Relaxed crystal structures

RbSnI3 (Pnma), relaxed in PBE:
{"group": "Pnma", "cell": {"a": 10.771, "b": 4.771, "c": 17.486}, "sites": [["Rb", "4c", 0.0692, 0.25, 0.1737], ["Sn", "4c", 0.3351, 0.25, 0.9408], ["I", "4c", 0.2077, 0.25, 0.7852], ["I", "4c", 0.3388, 0.25, 0.5058], ["I", "4c", 0.4812, 0.25, 0.1127]]}

BaSnS3 (Pnma), relaxed in PBE:
{"group": "Pnma", "cell": {"a": 8.59, "b": 3.988, "c": 14.749}, "sites": [["Ba", "4c", 0.0761, 0.25, 0.1744], ["Sn", "4c", 0.3311, 0.25, 0.943], ["S", "4c", 0.2107, 0.25, 0.79], ["S", "4c", 0.3416, 0.25, 0.502], ["S", "4c", 0.4725, 0.25, 0.1005]]}

SrSnS3 (Pnma), relaxed in PBE:
{"group": "Pnma", "cell": {"a": 8.31, "b": 3.922, "c": 14.329}, "sites": [["Sr", "4c", 0.0776, 0.25, 0.1775], ["Sn", "4c", 0.3266, 0.25, 0.9411], ["S", "4c", 0.2016, 0.25, 0.7838], ["S", "4c", 0.3516, 0.25, 0.5031], ["S", "4c", 0.4723, 0.25, 0.1046]]}

TiSnO3 (Pnma), relaxed in PBE:
{"group": "Pnma", "cell": {"a": 8.053, "b": 3.094, "c": 11.225}, "sites": [["Sn", "4c", 0.9638, 0.25, 0.2014], ["Ti", "4c", 0.333, 0.25, 0.9631], ["O", "4c", 0.2293, 0.25, 0.8059], ["O", "4c", 0.2833, 0.25, 0.5104], ["O", "4c", 0.4968, 0.25, 0.0981]]}

Sr3SnS (Pnma), relaxed in PBE:
{"group": "Pnma", "cell": {"a": 8.853, "b": 4.903, "c": 15.767}, "sites": [["Sn", "4c", 0.0893, 0.25, 0.1662], ["S", "4c", 0.3721, 0.25, 0.9388], ["Sr", "4c", 0.1887, 0.25, 0.7867], ["Sr", "4c", 0.3304, 0.25, 0.5175], ["Sr", "4c", 0.4708, 0.25, 0.1196]]}

ScSnSe2Cl (Pnma), no spin, relaxed in PBE:
{"group": "Pnma", "cell": {"a": 9.676, "b": 3.896, "c": 15.283}, "sites": [["Sn", "4c", 0.9471, 0.25, 0.2152], ["Sc", "4c", 0.3422, 0.25, 0.9433], ["Se", "4c", 0.2517, 0.25, 0.7771], ["Cl", "4c", 0.3176, 0.25, 0.4896], ["Se", "4c", 0.4766, 0.25, 0.1009]]}

ScSnS2Cl (Pnma), relaxed in PBE:
{"group": "Pnma", "cell": {"a": 9.357, "b": 3.789, "c": 14.426}, "sites": [["Sn", "4c", 0.9552, 0.25, 0.2109], ["Sc", "4c", 0.3445, 0.25, 0.9451], ["S", "4c", 0.2383, 0.25, 0.7826], ["Cl", "4c", 0.3222, 0.25, 0.5008], ["S", "4c", 0.4849, 0.25, 0.1015]]}

YSnSe2Cl (Pnma), no spin, relaxed in PBE:
{"group": "Pnma", "cell": {"a": 9.183, "b": 4.12, "c": 16.82}, "sites": [["Sn", "4c", 0.9276, 0.25, 0.2385], ["Y", "4c", 0.3427, 0.25, 0.9317], ["Se", "4c", 0.2809, 0.25, 0.7662], ["Cl", "4c", 0.3429, 0.25, 0.4579], ["Se", "4c", 0.4457, 0.25, 0.0939]]}

ScSnS2Cl (Pnma), no spin, relaxed in PBE:
{"group": "Pnma", "cell": {"a": 9.581, "b": 3.783, "c": 15.398}, "sites": [["Sn", "4c", 0.9495, 0.25, 0.1456], ["Sc", "4c", 0.3268, 0.25, 0.9499], ["S", "4c", 0.224, 0.25, 0.8038], ["S", "4c", 0.3205, 0.25, 0.5056], ["Cl", "4c", 0.4877, 0.25, 0.0934]]}

ScSnS2Br (Pnma), relaxed in PBE:
{"group": "Pnma", "cell": {"a": 9.656, "b": 3.837, "c": 14.431}, "sites": [["Sn", "4c", 0.9378, 0.25, 0.2093], ["Sc", "4c", 0.3545, 0.25, 0.9418], ["S", "4c", 0.2471, 0.25, 0.7804], ["Br", "4c", 0.325, 0.25, 0.505], ["S", "4c", 0.4836, 0.25, 0.1014]]}

ScSnSeSCl (Pnma), no spin, relaxed in PBE:
{"group": "Pnma", "cell": {"a": 9.421, "b": 3.838, "c": 15.152}, "sites": [["Sn", "4c", 0.9527, 0.25, 0.2118], ["Sc", "4c", 0.3382, 0.25, 0.9409], ["S", "4c", 0.2382, 0.25, 0.7857], ["Cl", "4c", 0.3251, 0.25, 0.4914], ["Se", "4c", 0.4738, 0.25, 0.1025]]}

ScSnSe2Br (Pnma), relaxed in PBE:
{"group": "Pnma", "cell": {"a": 9.899, "b": 3.944, "c": 15.264}, "sites": [["Sn", "4c", 0.9324, 0.25, 0.2137], ["Sc", "4c", 0.3513, 0.25, 0.9402], ["Se", "4c", 0.2595, 0.25, 0.7744], ["Br", "4c", 0.3236, 0.25, 0.4932], ["Se", "4c", 0.4752, 0.25, 0.1009]]}
